Relaxed structures: Fd-3m Si(111) on R-3c InF3(0001)

7 cells of Si(111) on 4 of InF3(0001), with [12-3] along [1-210]; the film is strained by +0.1% and +0.1% in the plane and +0.1% along its normal. The learned potential PET-MAD placed the film on the substrate, for up to three pairs of terminations. DFT then relaxed up to 6 Å on each side of the interface, with the rest of the substrate held and the rest of the film rigid, and the same atoms of each slab alone.

The interface (F96H7In32Si112), relaxed in r2SCAN+rVV10:
247
Lattice="-10.1654 0 0 5.0827 -8.8035 0 0 0 60.48" pbc="T T F"
F -5.033 -4.46 7.72
F -7.574 -0.059 7.72
F 2.999 -7.715 7.822
F 2.287 -5.226 7.826
F 0.457 -3.313 7.822
F -0.255 -0.824 7.826
F -0.25 -7.017 7.959
F -4.335 -6.944 7.979
F -2.792 -2.615 7.959
F -6.876 -2.542 7.979
F -1.809 -5.168 8.136
F -4.351 -0.766 8.136
In -6.12 -6.057 8.572
In -8.661 -1.655 8.572
In -2.359 -7.075 8.726
In 0.297 -5.178 8.67
In -4.901 -2.673 8.726
In -2.245 -0.776 8.67
F -6.063 -4.487 10.072
F -8.604 -0.086 10.072
F 4.204 -7.336 10.231
F 1.635 -5.784 10.219
F 1.663 -2.934 10.231
F -0.906 -1.382 10.219
F -1.033 -7.408 10.338
F -3.327 -5.939 10.26
F -3.574 -3.006 10.338
F -5.868 -1.537 10.26
F -0.732 -4.428 10.366
F -3.274 -0.027 10.366
In -2.52 -4.416 11.444
In -5.061 -0.015 11.444
In 5.068 -8.783 11.489
In 2.527 -4.381 11.489
F -1.673 -8.768 12.692
F 3.409 -8.768 12.692
F -4.215 -7.372 12.692
F 0.868 -7.372 12.692
F -1.736 -5.869 12.692
F 3.347 -5.869 12.692
F -4.215 -4.366 12.692
F 0.868 -4.366 12.692
F -6.756 -2.97 12.692
F -1.673 -2.97 12.692
F -4.277 -1.467 12.692
F 0.805 -1.467 12.692
In -2.541 -7.336 13.927
In 2.541 -7.336 13.927
In -5.083 -2.935 13.927
In 0 -2.935 13.927
F -0.868 -7.3 15.162
F 4.215 -7.3 15.162
F -3.409 -5.905 15.162
F 1.673 -5.905 15.162
F -5.888 -4.402 15.162
F -0.806 -4.402 15.162
F -3.409 -2.898 15.162
F 1.673 -2.898 15.162
F -5.951 -1.503 15.162
F -0.868 -1.503 15.162
F -8.43 0 15.162
F -3.347 0 15.162
In -5.083 -5.869 16.397
In 0 -5.869 16.397
In -7.624 -1.467 16.397
In -2.541 -1.467 16.397
F -4.277 -7.336 17.632
F 0.805 -7.336 17.632
F -6.756 -5.833 17.632
F -1.673 -5.833 17.632
F -4.215 -4.438 17.632
F 0.868 -4.438 17.632
F -6.819 -2.935 17.632
F -1.736 -2.935 17.632
F -9.297 -1.431 17.632
F -4.215 -1.431 17.632
F -6.756 -0.036 17.632
F -1.673 -0.036 17.632
In -2.541 -4.402 18.867
In 2.541 -4.402 18.867
In -5.083 0 18.867
In 0 0 18.867
F -3.409 -8.768 20.102
F 1.673 -8.768 20.102
F -0.868 -7.372 20.102
F 4.215 -7.372 20.102
F -3.347 -5.869 20.102
F 1.736 -5.869 20.102
F -5.951 -4.366 20.102
F -0.868 -4.366 20.102
F -3.409 -2.97 20.102
F 1.673 -2.97 20.102
F -5.888 -1.467 20.102
F -0.806 -1.467 20.102
In -2.54 -7.335 21.304
In 2.545 -7.328 21.314
In -5.079 -2.933 21.314
In -0.01 -2.943 21.34
F -4.25 -7.419 22.524
F 0.867 -7.319 22.517
F -4.182 -4.424 22.467
F -1.689 -0.026 22.502
F -1.707 -8.793 22.567
F -1.713 -5.939 22.591
F 3.394 -5.987 22.707
F 0.725 -4.385 22.671
F -6.68 -3.009 22.698
F -1.653 -2.837 22.653
F 0.849 -1.579 22.707
F -4.364 -1.546 22.74
In -4.987 -5.881 23.693
In -0.04 -5.953 23.827
In -7.541 -1.466 23.756
In -2.587 -1.377 23.771
F -3.392 -6.398 24.928
F -0.442 -7.69 24.956
F 2.396 -8.638 25.091
F 1.606 -6.002 25.084
F -1.143 -4.785 25.153
F -5.02 -4.471 25.17
F -2.955 -2.685 25.283
F -7.817 -1.387 25.661
In -3.035 -4.654 26.12
In 1.055 -7.589 26.486
F -0.267 -1.95 26.927
F -2.313 -7.935 27.049
F -6.564 -3.324 27
F 3.932 -6.972 27.07
Si 0.592 -5.832 28.525
Si -0.187 -1.972 28.542
Si -3.805 -0.573 28.511
Si -2.358 -8.174 28.647
Si -6.685 -3.207 28.598
Si -6.057 -6.984 28.701
Si -3.058 -4.49 28.671
Si -4.547 -8.671 29.33
Si 1.271 -3.683 29.26
Si -2.39 -2.316 29.282
Si -5.965 -1.077 29.313
Si -1.559 -6.129 29.44
Si -5.256 -4.892 29.404
Si 1.971 -7.405 29.573
Si -4.528 -8.659 31.707
Si 1.267 -3.624 31.656
Si -2.362 -2.349 31.67
Si -5.99 -1.105 31.689
Si -1.616 -6.123 31.771
Si -5.258 -4.88 31.753
Si 2.016 -7.393 31.864
Si -0.187 -7.826 32.533
Si -3.805 -6.564 32.515
Si 2.722 -5.269 32.527
Si -0.901 -4.015 32.503
Si -4.529 -2.771 32.501
Si -8.162 -1.539 32.491
Si -1.611 -0.288 32.527
Si -0.175 -7.812 34.868
Si -3.806 -6.555 34.868
Si 2.729 -5.297 34.868
Si -0.901 -4.039 34.868
Si -4.532 -2.782 34.868
Si -8.162 -1.524 34.868
Si -1.627 -0.266 34.868
Si -2.354 -8.232 35.653
Si -5.984 -6.974 35.653
Si 0.551 -5.716 35.653
Si -3.08 -4.458 35.653
Si -6.71 -3.201 35.653
Si -0.175 -1.943 35.653
Si -3.806 -0.686 35.653
Si -2.354 -8.232 38.007
Si -5.984 -6.974 38.007
Si 0.551 -5.716 38.007
Si -3.08 -4.458 38.007
Si -6.71 -3.201 38.007
Si -0.175 -1.943 38.007
Si -3.806 -0.686 38.007
Si -4.532 -8.651 38.791
Si 2.003 -7.393 38.791
Si -1.627 -6.135 38.791
Si -5.258 -4.878 38.791
Si 1.277 -3.62 38.791
Si -2.354 -2.362 38.791
Si -5.984 -1.105 38.791
Si -4.532 -8.651 41.145
Si 2.003 -7.393 41.145
Si -1.627 -6.135 41.145
Si -5.258 -4.878 41.145
Si 1.277 -3.62 41.145
Si -2.354 -2.362 41.145
Si -5.984 -1.105 41.145
Si -0.175 -7.812 41.93
Si -3.806 -6.555 41.93
Si 2.729 -5.297 41.93
Si -0.901 -4.039 41.93
Si -4.532 -2.782 41.93
Si -8.162 -1.524 41.93
Si -1.627 -0.266 41.93
Si -0.175 -7.812 44.284
Si -3.806 -6.555 44.284
Si 2.729 -5.297 44.284
Si -0.901 -4.039 44.284
Si -4.532 -2.782 44.284
Si -8.162 -1.524 44.284
Si -1.627 -0.266 44.284
Si -2.354 -8.232 45.069
Si -5.984 -6.974 45.069
Si 0.551 -5.716 45.069
Si -3.08 -4.458 45.069
Si -6.71 -3.201 45.069
Si -0.175 -1.943 45.069
Si -3.806 -0.686 45.069
Si -2.357 -8.232 47.416
Si -5.988 -6.974 47.416
Si 0.547 -5.716 47.416
Si -3.083 -4.459 47.416
Si -6.714 -3.201 47.416
Si -0.179 -1.944 47.416
Si -3.809 -0.686 47.416
Si -4.535 -8.652 48.2
Si 2 -7.394 48.2
Si -1.631 -6.137 48.2
Si -5.261 -4.879 48.2
Si 1.273 -3.621 48.2
Si -2.357 -2.364 48.2
Si -5.988 -1.106 48.2
Si -4.544 -8.654 50.549
Si 1.991 -7.397 50.549
Si -1.639 -6.139 50.549
Si -5.27 -4.881 50.549
Si 1.265 -3.624 50.549
Si -2.365 -2.366 50.549
Si -5.996 -1.108 50.549
Si -0.187 -7.816 51.302
Si -3.817 -6.558 51.302
Si 2.718 -5.301 51.302
Si -0.913 -4.043 51.302
Si -4.543 -2.785 51.302
Si -8.174 -1.528 51.302
Si -1.639 -0.27 51.302
H -0.188 -7.818 52.796
H -3.818 -6.561 52.796
H 2.717 -5.303 52.796
H -0.914 -4.045 52.796
H -4.544 -2.788 52.796
H -8.175 -1.53 52.796
H -1.64 -0.273 52.796

The strained slab of Fd-3m Si(111) alone (H7Si112), relaxed in r2SCAN+rVV10:
119
Lattice="-10.1654 0 0 5.0827 -8.8035 0 0 0 38.4" pbc="T T F"
Si -2.338 -8.225 7.193
Si -5.969 -6.968 7.193
Si 0.567 -5.71 7.193
Si -3.063 -4.453 7.191
Si -6.694 -3.196 7.193
Si -0.161 -1.938 7.192
Si -3.791 -0.68 7.192
Si -4.518 -8.645 7.799
Si 2.017 -7.387 7.798
Si -1.613 -6.129 7.799
Si -5.242 -4.872 7.799
Si 1.291 -3.613 7.799
Si -2.34 -2.356 7.799
Si -5.97 -1.099 7.799
Si -4.537 -8.647 10.177
Si 1.998 -7.389 10.176
Si -1.633 -6.131 10.176
Si -5.263 -4.874 10.176
Si 1.272 -3.616 10.177
Si -2.359 -2.358 10.176
Si -5.989 -1.1 10.176
Si -0.18 -7.809 10.948
Si -3.811 -6.552 10.948
Si 2.724 -5.295 10.948
Si -0.906 -4.037 10.948
Si -4.537 -2.779 10.948
Si -8.166 -1.521 10.948
Si -1.632 -0.263 10.948
Si -0.178 -7.813 13.311
Si -3.809 -6.556 13.311
Si 2.726 -5.298 13.311
Si -0.904 -4.04 13.311
Si -4.535 -2.783 13.311
Si -8.165 -1.525 13.311
Si -1.63 -0.268 13.311
Si -2.356 -8.233 14.095
Si -5.987 -6.975 14.095
Si 0.548 -5.717 14.095
Si -3.082 -4.46 14.095
Si -6.713 -3.202 14.095
Si -0.178 -1.944 14.095
Si -3.808 -0.687 14.095
Si -2.356 -8.233 16.449
Si -5.987 -6.975 16.449
Si 0.548 -5.717 16.449
Si -3.082 -4.46 16.449
Si -6.713 -3.202 16.449
Si -0.178 -1.944 16.449
Si -3.808 -0.687 16.449
Si -4.535 -8.652 17.234
Si 2 -7.394 17.234
Si -1.63 -6.137 17.234
Si -5.261 -4.879 17.234
Si 1.274 -3.621 17.234
Si -2.356 -2.364 17.234
Si -5.987 -1.106 17.234
Si -4.535 -8.652 19.588
Si 2 -7.394 19.588
Si -1.63 -6.137 19.588
Si -5.261 -4.879 19.588
Si 1.274 -3.621 19.588
Si -2.356 -2.364 19.588
Si -5.987 -1.106 19.588
Si -0.178 -7.813 20.373
Si -3.809 -6.556 20.373
Si 2.726 -5.298 20.373
Si -0.904 -4.04 20.373
Si -4.535 -2.783 20.373
Si -8.165 -1.525 20.373
Si -1.63 -0.268 20.373
Si -0.178 -7.813 22.727
Si -3.809 -6.556 22.727
Si 2.726 -5.298 22.727
Si -0.904 -4.04 22.727
Si -4.535 -2.783 22.727
Si -8.165 -1.525 22.727
Si -1.63 -0.268 22.727
Si -2.356 -8.233 23.511
Si -5.987 -6.975 23.511
Si 0.548 -5.717 23.511
Si -3.082 -4.46 23.511
Si -6.713 -3.202 23.511
Si -0.178 -1.944 23.511
Si -3.808 -0.687 23.511
Si -2.36 -8.233 25.859
Si -5.991 -6.975 25.859
Si 0.544 -5.718 25.859
Si -3.086 -4.46 25.859
Si -6.717 -3.202 25.859
Si -0.182 -1.945 25.859
Si -3.812 -0.687 25.859
Si -4.538 -8.653 26.642
Si 1.997 -7.396 26.642
Si -1.634 -6.138 26.642
Si -5.264 -4.88 26.642
Si 1.271 -3.623 26.642
Si -2.36 -2.365 26.642
Si -5.99 -1.107 26.642
Si -4.546 -8.655 28.992
Si 1.989 -7.398 28.992
Si -1.642 -6.14 28.992
Si -5.272 -4.883 28.992
Si 1.263 -3.625 28.992
Si -2.368 -2.367 28.992
Si -5.998 -1.11 28.992
Si -0.189 -7.817 29.745
Si -3.82 -6.559 29.745
Si 2.715 -5.302 29.745
Si -0.915 -4.044 29.745
Si -4.546 -2.787 29.745
Si -8.176 -1.529 29.745
Si -1.641 -0.271 29.745
H -0.19 -7.82 31.239
H -3.821 -6.562 31.239
H 2.714 -5.304 31.239
H -0.917 -4.047 31.239
H -4.547 -2.789 31.239
H -8.178 -1.531 31.239
H -1.643 -0.274 31.239
